Relaxed structures: P42/nmc HfO2(100) on R-3m SrZrN2(10-14)

4 cells of HfO2(100) on 3 of SrZrN2(10-14), with [010] along [20-2-1]; the film is strained by −0.7% and −1.9% in the plane and +1.0% along its normal. The learned potential PET-MAD placed the film on the substrate, for up to three pairs of terminations. DFT then relaxed up to 6 Å on each side of the interface, with the rest of the substrate held and the rest of the film rigid, and the same atoms of each slab alone.

The strained slab of P42/nmc HfO2(100) alone (44 Hf and 88 O atoms), relaxed in r2SCAN+rVV10:
132
Lattice="0 7.0762 0 -10.1092 0 0 0 0 32" pbc="T T F"
O -8.38 3.518 6.932
O -5.746 3.517 6.873
O -3.325 3.517 6.932
O -0.691 3.517 6.873
O -8.38 7.054 6.932
O -5.745 7.056 6.873
O -3.326 7.055 6.932
O -0.691 7.056 6.873
Hf -9.66 1.748 7.197
Hf -4.605 1.748 7.197
Hf -9.659 5.286 7.197
Hf -4.605 5.286 7.197
Hf -7.084 3.517 8.507
Hf -2.029 3.517 8.507
Hf -7.084 7.055 8.507
Hf -2.029 7.055 8.507
O -5.91 1.748 8.749
O -0.855 1.748 8.75
O -5.91 5.286 8.749
O -0.855 5.286 8.749
O -8.414 1.748 8.768
O -3.36 1.748 8.768
O -8.415 5.286 8.769
O -3.36 5.286 8.769
O -7.702 3.516 10.553
O -2.647 3.517 10.553
O -7.701 7.055 10.553
O -2.647 7.055 10.553
Hf -9.254 1.749 10.697
Hf -4.199 1.748 10.697
O -5.177 3.517 10.69
O -0.123 3.518 10.69
Hf -9.254 5.287 10.697
Hf -4.199 5.287 10.697
O -5.178 7.055 10.69
O -0.123 7.056 10.69
O -8.177 1.749 12.4
O -5.639 1.749 12.402
O -3.123 1.749 12.4
O -0.585 1.749 12.402
Hf -6.684 3.517 12.4
Hf -1.629 3.517 12.4
O -8.177 5.287 12.4
O -5.639 5.287 12.402
O -3.123 5.287 12.4
O -0.585 5.287 12.402
Hf -6.684 7.055 12.4
Hf -1.629 7.055 12.4
Hf -9.201 1.744 14.2
Hf -4.147 1.744 14.2
O -7.709 3.509 14.2
O -5.191 3.512 14.201
O -2.654 3.509 14.2
O -0.137 3.512 14.201
Hf -9.201 5.282 14.2
Hf -4.147 5.282 14.2
O -7.709 7.047 14.2
O -2.654 7.047 14.2
O -5.191 7.05 14.201
O -0.137 7.05 14.201
O -8.177 1.749 16
O -5.639 1.749 16.002
O -3.123 1.749 16
O -0.585 1.749 16.002
Hf -6.684 3.517 16
Hf -1.629 3.517 16
O -8.177 5.287 16
O -5.639 5.287 16.002
O -3.123 5.287 16
O -0.585 5.287 16.002
Hf -6.684 7.055 16
Hf -1.629 7.055 16
Hf -9.201 1.744 17.8
Hf -4.147 1.744 17.8
O -7.709 3.509 17.8
O -5.191 3.512 17.801
O -2.654 3.509 17.8
O -0.137 3.512 17.801
Hf -9.201 5.282 17.8
Hf -4.147 5.282 17.8
O -7.709 7.047 17.8
O -2.654 7.047 17.8
O -5.191 7.05 17.801
O -0.137 7.05 17.801
O -8.177 1.749 19.599
O -5.639 1.749 19.601
O -3.123 1.749 19.599
O -0.585 1.749 19.601
Hf -6.684 3.517 19.6
Hf -1.629 3.517 19.6
O -8.177 5.287 19.599
O -5.639 5.287 19.601
O -3.123 5.287 19.599
O -0.585 5.287 19.601
Hf -6.684 7.055 19.6
Hf -1.629 7.055 19.6
Hf -9.252 1.749 21.297
Hf -4.197 1.749 21.297
O -5.171 3.518 21.308
O -0.117 3.518 21.308
Hf -9.252 5.287 21.297
Hf -4.197 5.287 21.297
O -5.171 7.056 21.308
O -0.117 7.056 21.308
O -7.695 3.517 21.451
O -2.64 3.517 21.451
O -7.695 7.056 21.451
O -2.64 7.056 21.451
O -8.423 1.748 23.23
O -3.368 1.748 23.23
O -8.423 5.286 23.23
O -3.368 5.286 23.23
O -5.919 1.748 23.263
O -0.864 1.748 23.263
O -5.919 5.286 23.263
O -0.864 5.286 23.263
Hf -7.089 3.517 23.5
Hf -2.035 3.517 23.5
Hf -7.089 7.055 23.5
Hf -2.035 7.055 23.5
Hf -9.662 1.749 24.811
Hf -4.607 1.749 24.811
Hf -9.662 5.287 24.811
Hf -4.607 5.287 24.811
O -8.381 3.517 25.074
O -5.744 3.517 25.145
O -3.327 3.517 25.074
O -0.69 3.517 25.145
O -8.381 7.055 25.074
O -5.744 7.055 25.145
O -3.327 7.055 25.074
O -0.69 7.055 25.145
